Relaxed structures: Fm-3m ThSe(100) on R-3m Cs2O(0001)

5 cells of ThSe(100) on 6 of Cs2O(0001), with [011] along [1-210]; the film is strained by +3.0% and −0.9% in the plane and −0.2% along its normal. The learned potential PET-MAD placed the film on the substrate, for up to three pairs of terminations. DFT then relaxed up to 6 Å on each side of the interface, with the rest of the substrate held and the rest of the film rigid, and the same atoms of each slab alone.

The interface (36 Cs, 18 O, 20 Se and 20 Th atoms), relaxed in r2SCAN+rVV10:
94
Lattice="4.1547 0 0 0 21.5882 0 0 0 43.2" pbc="T T F"
Cs 0.005 0.002 7.119
Cs 2.083 3.6 7.119
Cs 0.005 7.198 7.119
Cs 2.083 10.796 7.119
Cs 0.005 14.394 7.119
Cs 2.083 17.992 7.119
O 4.153 2.414 8.669
O 2.076 6.012 8.669
O 4.153 9.61 8.669
O 2.076 13.208 8.669
O 4.153 16.806 8.669
O 2.076 20.404 8.669
Cs 2.085 1.201 10.136
Cs 0.007 4.799 10.136
Cs 2.085 8.397 10.136
Cs 0.007 11.995 10.136
Cs 2.085 15.593 10.136
Cs 0.007 19.191 10.136
Cs 0 2.399 13.451
Cs 2.077 5.997 13.451
Cs 0 9.595 13.451
Cs 2.077 13.193 13.451
Cs 0 16.791 13.451
Cs 2.077 20.389 13.451
O 2.077 1.199 14.968
O 0 4.797 14.968
O 2.077 8.395 14.968
O 0 11.994 14.968
O 2.077 15.591 14.968
O 0 19.19 14.968
Cs 0 0 16.485
Cs 2.077 3.598 16.485
Cs 0 7.196 16.485
Cs 2.077 10.794 16.485
Cs 0 14.392 16.485
Cs 2.077 17.99 16.485
Cs 0 4.769 19.814
Cs 2.086 8.423 19.815
Cs 2.082 1.179 19.855
Cs 4.151 12.017 19.917
Cs 2.087 15.618 19.963
Cs 4.15 19.157 19.974
O 2.072 3.55 21.287
O 0.014 7.203 21.254
O 0.009 0.008 21.389
O 2.072 10.793 21.363
O 0.013 14.44 21.458
O 2.068 17.977 21.499
Cs 2.09 5.986 22.784
Cs 4.154 2.393 22.892
Cs 0.008 9.556 22.891
Cs 2.077 13.199 22.949
Cs 2.08 20.458 22.952
Cs 0.011 16.798 23.058
Se 1.993 1.684 26.375
Se 1.993 10.357 26.373
Se 1.992 14.664 26.423
Se 1.992 18.961 26.428
Se 1.991 6.023 26.459
Th 4.069 3.836 26.967
Th 4.07 8.215 26.969
Th 4.07 12.505 26.969
Th 4.071 16.813 26.98
Th 4.07 21.135 26.973
Th 2.005 1.659 29.498
Th 2.005 5.974 29.526
Th 2.005 10.292 29.497
Th 2.005 14.612 29.516
Th 2.005 18.927 29.52
Se 4.083 3.825 29.856
Se 4.083 8.139 29.855
Se 4.083 12.46 29.857
Se 4.083 16.777 29.864
Se 4.083 21.095 29.858
Se 2.018 1.659 32.51
Se 2.018 5.976 32.51
Se 2.018 10.294 32.51
Se 2.018 14.612 32.51
Se 2.018 18.929 32.51
Th 4.094 3.809 32.811
Th 4.094 8.127 32.811
Th 4.094 12.445 32.811
Th 4.094 16.762 32.811
Th 4.094 21.08 32.811
Th 2.026 1.382 35.337
Th 2.026 5.699 35.337
Th 2.026 10.017 35.337
Th 2.026 14.335 35.337
Th 2.026 18.652 35.337
Se 4.104 3.543 35.892
Se 4.104 7.86 35.892
Se 4.104 12.178 35.892
Se 4.104 16.495 35.892
Se 4.104 20.813 35.892

The strained slab of Fm-3m ThSe(100) alone (20 Se and 20 Th atoms), relaxed in r2SCAN+rVV10:
40
Lattice="4.1547 0 0 0 21.5882 0 0 0 23.04" pbc="T T F"
Se 1.999 1.599 6.797
Se 1.999 5.917 6.798
Se 1.999 10.235 6.797
Se 1.999 14.552 6.798
Se 1.999 18.87 6.798
Th 4.076 3.757 7.389
Th 4.076 8.075 7.389
Th 4.076 12.393 7.389
Th 4.076 16.71 7.389
Th 4.076 21.028 7.389
Th 2 1.682 9.905
Th 2 6 9.906
Th 2 10.317 9.905
Th 2 14.635 9.906
Th 2 18.953 9.905
Se 4.077 3.854 10.269
Se 4.077 8.172 10.269
Se 4.077 12.49 10.269
Se 4.077 16.807 10.269
Se 4.077 21.125 10.269
Se 2.001 1.671 12.92
Se 2.001 5.988 12.92
Se 2.001 10.306 12.92
Se 2.001 14.624 12.92
Se 2.001 18.941 12.92
Th 4.077 3.821 13.221
Th 4.077 8.139 13.221
Th 4.077 12.457 13.221
Th 4.077 16.774 13.221
Th 4.077 21.092 13.221
Th 2.01 1.394 15.746
Th 2.01 5.711 15.746
Th 2.01 10.029 15.746
Th 2.01 14.347 15.746
Th 2.01 18.664 15.746
Se 4.088 3.554 16.302
Se 4.088 7.872 16.302
Se 4.088 12.19 16.302
Se 4.088 16.507 16.302
Se 4.088 20.825 16.302
